Relaxed structures: SrAgIn2Sn

One point defect at a time was put into SrAgIn2Sn: Sr vacancy; Sn-on-In antisite; Ag interstitial. The perfect cell has 25 atoms. Its lattice was held, and the atoms relaxed.

A neutral Sr vacancy in SrAgIn2Sn (I4mm), 25-atom cell, relaxed in r2SCAN:
{"group": "I4", "cell": {"a": 10.41, "c": 12.481}, "sites": [["Ag", "2a", 0, 0, 0.6092], ["Ag", "8c", 0.1032, 0.6954, 0.1105], ["In", "4b", 0, 0.5, 0.2424], ["In", "8c", 0.0987, 0.2001, 0.2342], ["In", "8c", 0.0996, 0.1983, 0.7416], ["Sn", "2a", 0, 0, 0.3901], ["Sn", "8c", 0.0998, 0.7028, 0.8934], ["Sr", "8c", 0.1013, 0.6983, 0.4993]]}

A neutral Sr vacancy in SrAgIn2Sn (I4mm), 25-atom cell, relaxed in PBEsol:
{"group": "I4", "cell": {"a": 10.298, "c": 12.372}, "sites": [["Ag", "2a", 0, 0, 0.6085], ["Ag", "8c", 0.1025, 0.6947, 0.1106], ["In", "4b", 0, 0.5, 0.2435], ["In", "8c", 0.0993, 0.1985, 0.7407], ["In", "8c", 0.0994, 0.2004, 0.234], ["Sn", "2a", 0, 0, 0.3904], ["Sn", "8c", 0.0997, 0.7043, 0.8945], ["Sr", "8c", 0.1005, 0.6984, 0.4987]]}

A neutral Sn-on-In antisite in SrAgIn2Sn (I4mm), 25-atom cell, relaxed in r2SCAN:
25
Lattice="2.3277 -6.983 -6.2407 -2.3277 6.983 -6.2407 6.983 2.3277 6.2407" pbc="T T T"
Sr 0 0 -12.479
In 2.301 0.025 -9.226
In 0.016 2.337 -9.193
Ag 0 0 -7.609
Sr 2.317 -2.315 -6.239
Sr 2.335 2.319 -6.22
Sn 4.645 -4.636 -4.926
Sn 0 0 -4.895
Sn 4.666 -0.019 -4.926
Sn -0.035 4.651 -4.89
Sn 4.691 4.66 -4.89
In 4.655 -2.328 -2.982
In 2.344 -0.009 -2.984
In 6.967 -0.009 -2.952
In -0.034 2.306 -2.956
In 4.682 2.303 -2.985
Sn 2.328 4.655 -3.027
Ag 2.36 -2.322 -1.361
Ag 6.951 -2.333 -1.361
Ag 2.332 2.317 -1.408
Ag 2.323 6.994 -1.408
Sr 4.648 0.009 0.02
Sr 4.666 4.643 0.001
In 7.017 0.022 3.284
In 4.639 2.337 3.257

A neutral Sn-on-In antisite in SrAgIn2Sn (I4mm), 25-atom cell, relaxed in PBEsol:
25
Lattice="2.3028 -6.9083 -6.186 -2.3028 6.9083 -6.186 6.9083 2.3028 6.186" pbc="T T T"
Sr 0 0 -12.367
In 2.276 0.022 -9.145
In 0.017 2.312 -9.109
Ag 0 0 -7.54
Sr 2.292 -2.291 -6.179
Sr 2.31 2.296 -6.161
Sn 4.596 -4.588 -4.892
Sn 0 0 -4.862
Sn 4.615 -0.018 -4.892
Sn -0.042 4.6 -4.857
Sn 4.647 4.611 -4.857
In 4.606 -2.303 -2.956
In 2.318 -0.007 -2.958
In 4.632 2.281 -2.959
Sn 2.303 4.606 -2.993
In 6.891 -0.01 -2.923
In -0.032 2.283 -2.929
Ag 2.309 2.295 -1.393
Ag 2.297 6.916 -1.393
Ag 2.334 -2.294 -1.348
Ag 6.878 -2.311 -1.348
Sr 4.599 0.006 0.025
Sr 4.616 4.594 0.007
In 4.59 2.31 3.228
In 6.94 0.02 3.257

A neutral Ag interstitial in SrAgIn2Sn (I4mm), 25-atom cell, relaxed in r2SCAN:
{"group": "I4", "cell": {"a": 10.41, "c": 12.481}, "sites": [["Ag", "2a", 0, 0, 0.0306], ["Ag", "2a", 0, 0, 0.7981], ["Ag", "8c", 0.0824, 0.7001, 0.3101], ["In", "4b", 0, 0.5, 0.4454], ["In", "8c", 0.1012, 0.2104, 0.9174], ["In", "8c", 0.1127, 0.2102, 0.4466], ["Sn", "2a", 0, 0, 0.5838], ["Sn", "8c", 0.0899, 0.7165, 0.0929], ["Sr", "2a", 0, 0, 0.2635], ["Sr", "8c", 0.0994, 0.6998, 0.6924]]}

A neutral Ag interstitial in SrAgIn2Sn (I4mm), 25-atom cell, relaxed in PBEsol:
{"group": "I4", "cell": {"a": 10.298, "c": 12.372}, "sites": [["Ag", "2a", 0, 0, 0.032], ["Ag", "2a", 0, 0, 0.7965], ["Ag", "8c", 0.0789, 0.6994, 0.3109], ["In", "4b", 0, 0.5, 0.4491], ["In", "8c", 0.0997, 0.2106, 0.9136], ["In", "8c", 0.1157, 0.2109, 0.4479], ["Sn", "2a", 0, 0, 0.5829], ["Sn", "8c", 0.0885, 0.7223, 0.0945], ["Sr", "2a", 0, 0, 0.2665], ["Sr", "8c", 0.0981, 0.6993, 0.6902]]}
